Relaxed structures from a DFT study of Ti on Hf's site in a stack of monoclinic HfO2(001) between Ti3AlC(001) electrodes

They can include metastable forms and reference structures, such as a clean host or a free molecule. Learned potentials proposed many of the starting structures, and made any amorphous part.

A periodic cell (Al24C16Hf59O120Ti57, net moment 1.3 μB), relaxed in r2SCAN:
276
Lattice="11.465 0 0 0.1213 11.555 0 -0.1703 -0.0264 27.0617" pbc="T T T"
Al 5.249 0.043 0.014
Ti 5.604 3.125 0.002
Ti 2.575 6.076 0.04
Al 8.361 8.844 0.016
Al 10.987 0.039 0.055
Al 8.271 3.101 0.224
Al 5.416 5.799 0.212
Al 2.52 8.818 0.174
Ti 1.056 1.588 1.833
Ti 6.852 10.226 1.834
Ti 3.886 1.582 1.861
Ti 1.09 4.431 1.882
Ti 9.702 7.32 1.933
C 2.441 0.126 1.967
C 8.185 0.114 2.026
Ti 6.731 1.53 2.014
C 11.088 3.002 2.048
Ti 3.904 4.413 2.034
Ti 1.05 7.284 2.046
Ti 6.883 7.373 1.989
C 5.409 8.771 1.992
C 11.148 8.777 2.014
Ti 4.019 10.247 2.009
Ti 9.696 10.201 1.98
Ti 9.649 1.547 2.052
C 5.354 3.005 2.094
Ti 9.716 4.489 2.126
C 2.517 5.887 2.109
C 8.259 5.892 2.08
Ti 3.983 7.312 2.128
Ti 1.109 10.24 2.072
Ti 6.806 4.46 2.231
Ti 8.094 0.034 4.102
Al 5.31 0.111 4.117
Al 11.052 0.133 4.085
Ti 2.506 0.224 4.074
Al 2.485 2.997 4.133
Ti 11.202 3.048 4.143
Ti 11.065 8.698 4.114
Al 2.55 8.771 4.111
Al 8.271 8.773 4.118
Ti 5.503 8.858 4.102
Ti 5.26 2.912 4.181
Al 8.228 2.983 4.16
Ti 2.438 5.783 4.184
Al 5.381 5.897 4.18
Al 11.12 5.887 4.175
Ti 8.314 5.98 4.212
Ti 1.112 10.229 6.043
Ti 9.644 1.533 6.132
C 2.447 0.115 6.173
C 8.183 0.103 6.187
C 11.076 2.997 6.24
Ti 6.813 4.431 6.202
Ti 3.96 7.341 6.17
C 5.409 8.78 6.183
C 11.134 8.776 6.221
Ti 9.681 10.178 6.156
Ti 4.038 10.276 6.214
Ti 6.707 1.477 6.291
Ti 1.078 1.601 6.281
C 5.364 2.986 6.283
Ti 3.899 4.413 6.285
Ti 9.708 4.483 6.27
C 2.515 5.896 6.292
Ti 1.045 7.295 6.296
Ti 6.871 7.369 6.301
Ti 3.894 1.55 6.399
C 8.24 5.894 6.377
Ti 9.682 7.345 6.413
Ti 6.857 10.212 6.368
Ti 1.077 4.435 6.457
Al 11.007 0.033 8.046
Al 2.532 8.893 8.041
Al 8.247 2.912 8.065
Al 5.376 5.865 8.135
Ti 2.254 0.014 8.287
Ti 8.276 0.16 8.299
Al 2.552 3.07 8.305
Al 11.08 5.868 8.265
Ti 5.354 8.616 8.268
Al 5.278 0.068 8.355
Ti 11.073 2.745 8.38
Ti 5.317 3.195 8.363
Ti 2.621 6.171 8.443
Al 8.374 8.932 8.394
Ti 11.262 8.951 8.35
Ti 8.243 5.503 8.539
O 3.534 3.224 9.912
O 10.357 5.851 9.968
O 2.38 0.703 10.052
O 8.047 0.931 10.147
O 5.757 8.289 10.13
O 0.206 2.402 10.276
O 11.262 8.666 10.293
O 5.242 11.494 10.287
O 7.585 4.831 10.524
O 2.55 6.755 10.46
Hf 6.417 6.447 10.892
Hf 1.81 8.579 10.915
Hf 3.989 1.557 11.016
Hf 10.952 4.116 10.971
Hf 7.754 2.832 11.116
Hf 8.91 10.96 11.106
Ti 0.862 0.75 11.237
Hf 3.199 4.963 11.216
Hf 10.159 7.361 11.36
Hf 5.465 9.799 11.381
O 5.802 2.505 11.47
O 8.141 7.263 11.619
O 10.47 0.172 11.702
O 1.234 4.686 11.71
O 3.524 9.409 11.664
O 5.098 5.386 12.085
O 9.613 3.11 12.156
O 7.394 10.058 12.226
O 0.568 7.584 12.393
O 2.777 0.76 12.461
O 3.534 3.189 12.542
O 1.284 10.094 12.521
O 8.136 0.918 12.638
O 10.405 5.587 12.594
O 5.863 7.858 12.639
O 9.729 8.755 12.905
O 0.5 1.69 13.058
O 7.38 3.841 13.052
O 2.88 6.066 13.129
O 5.136 10.815 13.178
Hf 5.409 3.544 13.438
Hf 10.023 1.236 13.498
Hf 7.736 8.2 13.489
Hf 3.087 10.464 13.523
Hf 0.878 5.827 13.556
Hf 9.086 4.541 13.883
Hf 4.55 6.857 13.917
Hf 0.033 9.171 13.9
Hf 6.929 11.515 13.931
Hf 2.237 2.216 13.962
O 5.816 1.728 14.238
O 1.313 4.014 14.34
O 8.23 6.391 14.267
O 3.594 8.625 14.295
O 10.591 10.998 14.327
O 10.015 2.884 14.845
O 5.47 5.159 14.823
O 0.929 7.466 14.942
O 7.812 9.805 14.87
O 3.117 0.509 14.982
O 8.489 0.801 15.194
O 3.919 3.115 15.166
O 10.828 5.424 15.182
O 6.279 7.745 15.198
O 1.672 10.034 15.186
O 8.076 4.26 15.713
O 10.368 8.82 15.687
O 1.163 1.907 15.783
O 3.586 6.572 15.812
O 5.934 11.221 15.807
Hf 4.794 1.422 16.128
Hf 0.246 3.735 16.131
Hf 7.157 6.062 16.122
Hf 9.497 10.664 16.119
Hf 2.594 8.343 16.152
Hf 8.55 2.44 16.519
Hf 3.988 4.724 16.544
Hf 1.654 0.102 16.586
Hf 10.897 7.05 16.552
Hf 6.332 9.372 16.555
O 6.537 2.174 16.886
O 1.981 4.472 16.91
O 4.323 9.115 16.907
O 8.886 6.713 16.962
O 11.23 11.319 16.952
O 10.429 2.704 17.475
O 5.885 5.031 17.502
O 1.326 7.321 17.541
O 8.23 9.642 17.52
O 3.557 0.394 17.558
O 8.833 0.558 17.778
O 4.264 2.852 17.771
O 11.183 5.177 17.805
O 6.623 7.49 17.806
O 2.067 9.782 17.839
O 8.174 3.496 18.349
O 1.278 1.103 18.416
O 3.633 5.686 18.444
O 10.524 8.111 18.367
O 5.963 10.337 18.426
Hf 10.725 0.828 18.741
Hf 6.17 3.155 18.723
Hf 1.619 5.448 18.766
Hf 8.514 7.781 18.776
Hf 3.962 10.075 18.787
Hf 3.022 1.814 19.183
Hf 9.893 4.178 19.157
Hf 5.362 6.469 19.187
Hf 0.786 8.754 19.202
Hf 7.702 11.084 19.172
O 6.643 1.341 19.526
O 2.013 3.579 19.507
O 4.358 8.232 19.542
O 11.366 10.585 19.617
O 9.065 6.03 19.676
O 10.777 2.498 20.045
O 1.682 7.079 20.141
O 3.909 0.135 20.156
O 6.287 4.776 20.16
O 8.593 9.406 20.158
O 4.701 2.739 20.345
O 9.265 0.406 20.369
O 7.032 7.354 20.415
O 0.149 5.027 20.45
O 2.473 9.642 20.541
O 8.799 3.848 20.952
O 11.156 8.412 21.016
O 6.66 10.807 21.011
O 1.974 1.482 21.081
O 4.378 6.176 21.063
Hf 5.545 1.011 21.333
Hf 1.013 3.304 21.338
Hf 7.929 5.656 21.437
Hf 3.412 7.943 21.434
Hf 10.3 10.284 21.4
Hf 9.247 2.045 21.717
Hf 4.865 4.324 21.791
Hf 0.241 6.639 21.822
Hf 7.114 8.996 21.827
Hf 2.48 11.225 21.919
O 2.813 3.951 22.113
O 7.289 1.641 22.226
O 5.1 8.74 22.208
O 0.521 10.899 22.377
O 11.137 2.29 22.522
O 9.736 5.959 22.511
O 2.112 6.862 22.675
O 4.251 0.035 22.784
O 6.688 4.638 22.835
O 9.073 9.222 22.768
O 9.566 0.227 22.942
O 5.038 2.455 22.891
O 7.43 7.195 22.967
O 0.554 4.726 23.128
O 2.85 9.342 23.292
O 8.863 3.143 23.579
O 11.327 7.758 23.617
O 4.437 5.312 23.666
O 6.788 10.076 23.677
O 1.944 0.71 23.871
Hf 2.493 4.878 23.925
Hf -0.062 0.838 23.965
Hf 6.976 2.544 24.083
Hf 9.312 7.376 24.055
Hf 4.805 9.795 24.108
Hf 3.776 1.589 24.319
Hf 10.331 4.274 24.272
Hf 6.13 6.187 24.427
Hf 8.652 10.671 24.378
Hf 1.619 8.145 24.494
O 5.325 7.987 24.874
O 7.62 0.815 24.96
O 2.649 3.206 25.022
O 8.145 6.008 25.038
O 11.144 2.583 25.064
O 2.236 6.393 25.178
O 5.352 2.381 25.307
O 10.577 11.232 25.313
O 9.052 8.859 25.424
O 4.296 11.459 25.412
Al 2.392 3.036 26.949
Al 10.866 5.814 26.946
Ti 5.149 8.497 26.91
Ti 2.506 11.442 26.933
Ti 7.894 0.376 26.988
Ti 10.858 3.017 26.963
Ti 7.96 5.694 26.988
Ti 11.007 8.727 26.973

A periodic cell (Al24C16Hf59O120Ti57, net moment 1.6 μB), relaxed in r2SCAN:
276
Lattice="11.465 0 0 0.1213 11.555 0 -0.1703 -0.0264 27.0617" pbc="T T T"
Al 5.205 0.024 0.027
Ti 5.567 3.102 0.015
Al 8.325 8.829 0.017
Al 10.947 0.018 0.064
Ti 2.528 6.055 0.05
Al 8.232 3.079 0.238
Al 5.372 5.779 0.215
Al 2.478 8.798 0.186
Ti 6.808 10.201 1.839
Ti 1.012 1.561 1.853
Ti 3.837 1.56 1.88
Ti 1.05 4.401 1.898
Ti 9.656 7.298 1.932
C 2.397 0.103 2.01
C 8.141 0.089 2.03
Ti 6.682 1.503 2.025
Ti 3.86 4.39 2.042
Ti 6.836 7.349 1.993
C 5.362 8.748 1.997
C 11.105 8.752 2.015
Ti 3.973 10.227 2.024
Ti 9.656 10.18 1.99
Ti 9.605 1.523 2.067
C 5.309 2.981 2.107
C 11.045 2.976 2.066
Ti 9.675 4.465 2.135
C 2.473 5.863 2.12
C 8.215 5.867 2.08
Ti 1.004 7.257 2.058
Ti 3.933 7.294 2.146
Ti 1.067 10.215 2.077
Ti 6.76 4.436 2.241
Ti 8.037 0.011 4.105
Al 5.252 0.091 4.13
Al 11.012 0.1 4.103
Ti 2.45 0.197 4.13
Al 8.218 8.748 4.106
Ti 11.014 8.665 4.114
Al 2.49 8.758 4.132
Ti 5.448 8.843 4.105
Ti 5.2 2.887 4.194
Al 2.436 2.961 4.155
Al 8.179 2.96 4.164
Ti 11.162 3.014 4.163
Ti 2.388 5.738 4.195
Al 5.33 5.869 4.179
Al 11.074 5.851 4.175
Ti 8.273 5.958 4.207
Ti 9.586 1.507 6.122
Ti 3.907 7.31 6.148
Ti 9.606 10.13 6.134
Ti 1.052 10.215 6.124
C 8.125 0.075 6.188
Ti 6.755 4.41 6.185
C 11.082 8.746 6.204
C 5.35 8.758 6.182
C 2.392 0.088 6.272
Ti 6.645 1.446 6.294
Ti 1.02 1.56 6.329
C 5.315 2.961 6.296
C 11.029 2.966 6.269
Ti 3.849 4.386 6.312
Ti 9.664 4.457 6.276
C 2.462 5.856 6.298
Ti 0.97 7.234 6.284
Ti 6.82 7.353 6.279
Ti 4.002 10.281 6.25
Ti 3.826 1.551 6.438
C 8.183 5.863 6.357
Ti 9.62 7.31 6.406
Ti 6.796 10.187 6.363
Ti 1.055 4.37 6.513
Al 10.887 0 8.011
Al 8.199 2.879 8.048
Al 2.488 8.81 7.954
Al 5.33 5.871 8.127
Ti 8.216 0.131 8.301
Al 11.032 5.826 8.267
Ti 5.287 8.599 8.267
Ti 11.14 8.885 8.316
Al 5.219 0.074 8.371
Ti 11.024 2.689 8.417
Al 2.494 2.922 8.425
Ti 5.315 3.226 8.372
Ti 2.573 6.21 8.41
Al 8.297 8.897 8.372
Ti 2.308 11.482 8.45
Ti 8.127 5.458 8.503
O 3.518 3.411 9.94
O 10.542 5.873 10.026
O 7.994 0.945 10.141
O 5.757 8.303 10.127
O 1.732 10.809 10.219
O 0.234 2.37 10.3
O 11.234 8.769 10.293
O 5.143 11.49 10.28
O 2.527 6.747 10.386
O 7.629 4.877 10.496
Hf 4.039 1.661 10.916
Hf 6.467 6.495 10.892
Hf 1.806 8.775 10.864
Hf 11.036 4.11 10.991
Hf 7.797 2.87 11.082
Hf 8.945 10.994 11.059
Ti 0.959 0.697 11.225
Hf 3.246 5.077 11.274
O 5.829 2.565 11.413
Hf 10.23 7.383 11.361
Hf 5.497 9.813 11.393
O 10.512 0.201 11.642
O 8.202 7.294 11.606
O 3.585 9.34 11.735
O 1.306 4.678 11.751
O 5.154 5.444 12.109
O 2.798 0.767 12.246
O 9.652 3.14 12.151
O 7.445 10.079 12.212
O 0.648 7.63 12.37
O 3.594 3.215 12.548
O 8.192 0.94 12.626
O 10.466 5.606 12.614
O 5.925 7.894 12.645
O 1.326 10.124 12.631
O 0.572 1.682 13.013
O 7.419 3.873 13.023
O 9.787 8.723 12.956
O 2.93 6.108 13.144
O 5.182 10.858 13.162
Hf 5.459 3.57 13.441
Hf 10.074 1.242 13.468
Hf 7.799 8.217 13.493
Hf 3.144 10.467 13.525
Hf 0.914 5.861 13.562
Hf 2.283 2.253 13.911
Hf 9.128 4.552 13.873
Hf 4.613 6.899 13.933
Hf 0.075 9.175 13.931
Hf 6.981 11.534 13.916
O 5.874 1.756 14.225
O 1.363 4.035 14.338
O 8.265 6.399 14.266
O 3.66 8.663 14.335
O 10.626 11.015 14.322
O 10.062 2.887 14.824
O 5.513 5.181 14.825
O 3.15 0.555 14.896
O 7.854 9.823 14.868
O 0.968 7.48 14.954
O 8.523 0.816 15.188
O 3.966 3.136 15.162
O 10.872 5.435 15.189
O 6.322 7.758 15.206
O 1.732 10.047 15.226
O 8.114 4.264 15.701
O 10.416 8.842 15.724
O 1.206 1.924 15.752
O 3.625 6.588 15.816
O 5.958 11.23 15.785
Hf 4.834 1.44 16.11
Hf 0.285 3.744 16.127
Hf 7.195 6.069 16.125
Hf 9.53 10.682 16.121
Hf 2.634 8.361 16.177
Hf 8.586 2.449 16.511
Hf 4.021 4.74 16.544
Hf 1.682 0.13 16.566
Hf 10.931 7.059 16.567
Hf 6.367 9.392 16.556
O 6.57 2.178 16.884
O 2.015 4.48 16.914
O 4.365 9.116 16.928
O 11.265 11.342 16.948
O 8.92 6.72 16.966
O 3.58 0.409 17.52
O 10.461 2.714 17.466
O 5.917 5.041 17.502
O 8.26 9.655 17.522
O 1.358 7.33 17.553
O 8.865 0.568 17.779
O 4.298 2.861 17.768
O 11.216 5.185 17.812
O 6.656 7.499 17.811
O 2.102 9.791 17.857
O 8.203 3.505 18.341
O 1.306 1.119 18.405
O 3.662 5.697 18.446
O 10.553 8.11 18.385
O 5.993 10.363 18.419
Hf 10.756 0.836 18.744
Hf 6.2 3.162 18.723
Hf 1.648 5.455 18.773
Hf 8.542 7.787 18.783
Hf 3.992 10.081 18.79
Hf 3.049 1.826 19.172
Hf 9.918 4.186 19.157
Hf 5.39 6.48 19.191
Hf 0.816 8.763 19.212
Hf 7.731 11.095 19.176
O 6.675 1.354 19.534
O 2.041 3.587 19.511
O 4.388 8.244 19.553
O 11.388 10.592 19.62
O 9.086 6.033 19.679
O 10.801 2.504 20.044
O 3.933 0.15 20.14
O 6.308 4.782 20.159
O 1.707 7.084 20.151
O 8.615 9.413 20.163
O 4.724 2.745 20.346
O 9.288 0.413 20.374
O 7.056 7.359 20.42
O 0.172 5.031 20.456
O 2.496 9.647 20.55
O 8.816 3.849 20.951
O 11.181 8.419 21.027
O 6.676 10.809 21.011
O 1.987 1.482 21.072
O 4.399 6.18 21.067
Hf 5.561 1.015 21.334
Hf 1.03 3.304 21.339
Hf 7.944 5.657 21.44
Hf 3.428 7.945 21.443
Hf 10.312 10.284 21.404
Hf 9.255 2.049 21.722
Hf 4.879 4.326 21.792
Hf 0.256 6.641 21.83
Hf 7.131 9 21.834
Hf 2.487 11.231 21.918
O 2.828 3.945 22.117
O 7.301 1.642 22.234
O 5.118 8.741 22.214
O 0.531 10.898 22.379
O 11.145 2.298 22.529
O 9.749 5.957 22.514
O 2.127 6.861 22.683
O 4.26 0.034 22.779
O 6.697 4.643 22.835
O 9.089 9.222 22.776
O 9.575 0.228 22.95
O 5.049 2.453 22.896
O 7.441 7.195 22.972
O 0.571 4.722 23.13
O 2.863 9.337 23.298
O 8.868 3.145 23.585
O 11.337 7.752 23.631
O 4.444 5.306 23.67
O 6.802 10.071 23.684
O 1.949 0.712 23.861
Hf 2.506 4.866 23.934
Hf -0.056 0.832 23.967
Hf 6.981 2.539 24.097
Hf 9.318 7.361 24.068
Hf 4.816 9.796 24.109
Hf 3.78 1.581 24.321
Hf 10.353 4.256 24.27
Hf 6.13 6.192 24.427
Hf 8.667 10.665 24.389
Hf 1.631 8.137 24.498
O 5.312 7.985 24.879
O 7.623 0.806 24.965
O 2.645 3.192 25.031
O 11.141 2.562 25.081
O 8.126 6.02 25.057
O 2.223 6.377 25.185
O 5.351 2.368 25.314
O 10.599 11.206 25.311
O 9.053 8.847 25.437
O 4.285 11.447 25.412
Ti 5.108 8.481 26.916
Ti 7.85 0.358 26.997
Al 2.358 3.012 26.961
Ti 10.822 2.995 26.977
Ti 7.918 5.67 26.994
Al 10.829 5.787 26.951
Ti 10.967 8.704 26.977
Ti 2.462 11.429 26.967

A periodic cell (Al24C16Hf59O120Ti57, net moment 1.7 μB), relaxed in r2SCAN:
276
Lattice="11.465 0 0 0.1213 11.555 0 -0.1703 -0.0264 27.0617" pbc="T T T"
Al 5.244 0.039 0.028
Ti 5.602 3.119 0.011
Ti 2.565 6.076 0.044
Al 8.353 8.843 0.023
Al 10.98 0.038 0.056
Al 8.267 3.098 0.233
Al 5.412 5.796 0.217
Al 2.515 8.819 0.175
Ti 1.056 1.592 1.831
Ti 3.887 1.573 1.878
Ti 1.078 4.437 1.893
Ti 9.702 7.315 1.946
Ti 6.843 10.23 1.856
C 2.436 0.126 1.987
C 8.18 0.111 2.044
Ti 6.739 1.539 2.038
Ti 9.656 1.533 2.049
C 11.083 3 2.048
Ti 3.893 4.406 2.033
Ti 6.883 7.377 1.992
C 5.404 8.771 2.001
C 11.143 8.776 2.016
Ti 4.003 10.238 2.027
Ti 9.688 10.196 1.979
C 5.349 3.003 2.104
Ti 9.702 4.477 2.143
C 2.512 5.887 2.111
C 8.255 5.891 2.087
Ti 1.058 7.298 2.062
Ti 3.981 7.308 2.132
Ti 1.092 10.251 2.062
Ti 6.796 4.463 2.24
Ti 8.115 0.032 4.128
Al 5.302 0.111 4.131
Al 11.041 0.123 4.112
Ti 2.473 0.225 4.1
Al 2.474 2.992 4.147
Ti 11.193 3.013 4.14
Ti 11.065 8.736 4.119
Al 2.537 8.787 4.131
Ti 5.498 8.85 4.112
Al 8.273 8.779 4.136
Ti 5.248 2.922 4.192
Al 8.225 2.971 4.177
Ti 2.449 5.785 4.184
Al 5.375 5.9 4.182
Al 11.117 5.888 4.176
Ti 8.296 5.979 4.219
Ti 1.08 10.264 6.141
C 2.438 0.118 6.2
C 8.168 0.098 6.213
Ti 9.651 1.507 6.203
C 11.069 2.993 6.217
Ti 6.795 4.445 6.208
Ti 3.969 7.334 6.18
C 5.405 8.781 6.193
C 11.127 8.775 6.209
Ti 9.682 10.189 6.247
Ti 4.026 10.276 6.23
Ti 6.702 1.489 6.288
Ti 1.053 1.586 6.35
C 5.355 2.993 6.293
Ti 3.897 4.426 6.296
Ti 9.685 4.463 6.251
C 2.506 5.894 6.282
Ti 1.07 7.321 6.281
Ti 6.869 7.368 6.313
Ti 3.879 1.565 6.412
Ti 1.066 4.438 6.424
C 8.236 5.891 6.389
Ti 9.69 7.328 6.386
Ti 6.843 10.216 6.389
Al 8.216 2.92 8.07
Al 2.542 8.898 8.06
Al 10.974 0.035 8.166
Al 5.378 5.869 8.152
Al 11.076 5.864 8.246
Ti 2.355 0.047 8.332
Ti 8.166 0.163 8.322
Al 2.518 3.078 8.302
Ti 5.354 8.628 8.283
Ti 11.246 8.849 8.33
Al 5.264 0.075 8.353
Ti 11.026 2.861 8.357
Ti 5.321 3.199 8.371
Ti 2.621 6.197 8.398
Al 8.371 8.888 8.375
Ti 8.271 5.498 8.555
O 3.41 3.273 9.938
O 10.289 5.852 9.945
O 10.853 11.261 10.021
O 2.235 0.655 10.119
O 5.775 8.305 10.14
O 8.184 0.981 10.167
O 0.017 2.372 10.242
O 11.372 8.531 10.247
O 5.223 11.503 10.293
O 2.569 6.699 10.439
O 7.589 4.848 10.547
Hf 6.425 6.464 10.908
Hf 1.877 8.529 10.922
Hf 3.905 1.538 10.96
Hf 10.928 4.148 10.968
Hf 7.736 2.86 11.128
Ti 0.451 0.687 11.201
Hf 9.133 11.107 11.204
Hf 3.212 4.95 11.273
O 5.77 2.511 11.432
Hf 10.183 7.363 11.363
Hf 5.541 9.825 11.399
O 8.16 7.276 11.613
O 1.219 4.687 11.697
O 3.572 9.403 11.667
O 5.106 5.401 12.11
O 9.6 3.176 12.184
O 7.461 10.092 12.237
O 0.606 7.586 12.416
O 3.509 3.216 12.546
O 1.282 10.119 12.477
O 2.991 0.759 12.555
O 10.41 5.621 12.595
O 5.892 7.855 12.641
O 8.189 0.922 12.677
O 9.765 8.785 12.867
O 0.512 1.58 12.967
O 7.359 3.831 13.062
O 2.884 6.042 13.151
O 5.192 10.71 13.244
Hf 5.395 3.511 13.439
Hf 7.761 8.222 13.471
Hf 3.113 10.454 13.505
Hf 10.036 1.253 13.563
Hf 0.878 5.815 13.569
Hf 9.077 4.552 13.877
Hf 4.574 6.849 13.924
Hf 0.063 9.171 13.891
Hf 6.958 11.494 13.942
Hf 2.251 2.173 13.952
O 5.813 1.7 14.231
O 1.282 3.965 14.302
O 8.235 6.403 14.263
O 3.583 8.594 14.286
O 10.586 10.992 14.304
O 5.464 5.132 14.831
O 10.016 2.923 14.862
O 7.833 9.791 14.888
O 3.119 0.482 15.024
O 0.939 7.455 14.951
O 8.493 0.798 15.225
O 3.907 3.085 15.158
O 10.841 5.424 15.18
O 6.273 7.738 15.199
O 1.675 10.022 15.168
O 1.123 1.867 15.737
O 8.069 4.262 15.71
O 10.378 8.813 15.671
O 3.601 6.563 15.821
O 5.965 11.218 15.832
Hf 4.8 1.399 16.131
Hf 0.246 3.718 16.12
Hf 7.16 6.061 16.122
Hf 2.603 8.329 16.145
Hf 9.501 10.651 16.127
Hf 8.548 2.446 16.529
Hf 3.996 4.707 16.54
Hf 1.661 0.084 16.588
Hf 10.904 7.048 16.55
Hf 6.337 9.361 16.56
O 6.538 2.178 16.887
O 1.984 4.458 16.892
O 4.327 9.117 16.903
O 8.89 6.711 16.962
O 11.233 11.3 16.953
O 10.433 2.696 17.478
O 5.89 5.026 17.507
O 1.331 7.312 17.543
O 8.238 9.635 17.529
O 3.565 0.384 17.575
O 8.84 0.552 17.792
O 4.266 2.843 17.77
O 11.187 5.169 17.803
O 6.628 7.484 17.809
O 2.069 9.775 17.835
O 1.281 1.11 18.4
O 8.177 3.493 18.356
O 3.635 5.671 18.441
O 10.528 8.11 18.365
O 5.969 10.318 18.44
Hf 10.729 0.821 18.742
Hf 6.171 3.15 18.726
Hf 1.623 5.439 18.759
Hf 8.52 7.775 18.779
Hf 3.967 10.067 18.789
Hf 3.025 1.806 19.185
Hf 9.901 4.173 19.16
Hf 5.364 6.459 19.186
Hf 0.791 8.747 19.203
Hf 7.708 11.077 19.177
O 6.643 1.334 19.528
O 2.016 3.573 19.506
O 4.356 8.219 19.539
O 11.375 10.581 19.622
O 9.072 6.024 19.68
O 10.78 2.489 20.048
O 1.683 7.068 20.141
O 3.911 0.126 20.166
O 6.29 4.768 20.165
O 8.597 9.398 20.165
O 4.703 2.732 20.349
O 9.27 0.398 20.377
O 7.034 7.347 20.418
O 0.151 5.018 20.452
O 2.476 9.633 20.542
O 8.804 3.843 20.956
O 11.159 8.406 21.017
O 6.667 10.803 21.02
O 1.971 1.472 21.077
O 4.379 6.167 21.064
Hf 5.548 1.004 21.337
Hf 1.017 3.297 21.338
Hf 7.932 5.649 21.438
Hf 3.416 7.934 21.434
Hf 10.304 10.277 21.403
Hf 9.249 2.039 21.72
Hf 4.868 4.318 21.794
Hf 0.244 6.632 21.823
Hf 7.117 8.99 21.831
Hf 2.484 11.217 21.92
O 2.815 3.94 22.118
O 7.292 1.636 22.231
O 5.102 8.735 22.21
O 0.524 10.892 22.381
O 11.137 2.29 22.527
O 9.738 5.952 22.516
O 2.114 6.858 22.676
O 4.254 0.03 22.791
O 6.69 4.635 22.84
O 9.077 9.218 22.776
O 9.569 0.222 22.95
O 5.042 2.449 22.897
O 7.432 7.19 22.971
O 0.558 4.722 23.13
O 2.853 9.338 23.297
O 8.864 3.138 23.585
O 11.329 7.752 23.62
O 4.439 5.307 23.67
O 6.792 10.068 23.685
O 1.946 0.71 23.869
Hf 2.496 4.87 23.928
Hf -0.059 0.834 23.966
Hf 6.977 2.537 24.089
Hf 9.312 7.37 24.06
Hf 4.808 9.792 24.112
Hf 3.778 1.583 24.324
Hf 10.336 4.267 24.27
Hf 6.131 6.186 24.43
Hf 8.656 10.666 24.386
Hf 1.62 8.138 24.493
O 5.319 7.982 24.879
O 7.622 0.809 24.969
O 2.652 3.2 25.029
O 8.141 6.009 25.047
O 11.144 2.577 25.07
O 2.235 6.386 25.18
O 5.353 2.374 25.315
O 10.588 11.22 25.315
O 9.054 8.852 25.433
O 4.292 11.454 25.422
Ti 5.146 8.498 26.917
Ti 2.508 11.446 26.949
Ti 7.883 0.372 27
Al 2.391 3.033 26.957
Ti 10.855 3.019 26.966
Ti 7.959 5.691 26.996
Al 10.861 5.812 26.954
Ti 11 8.723 26.975
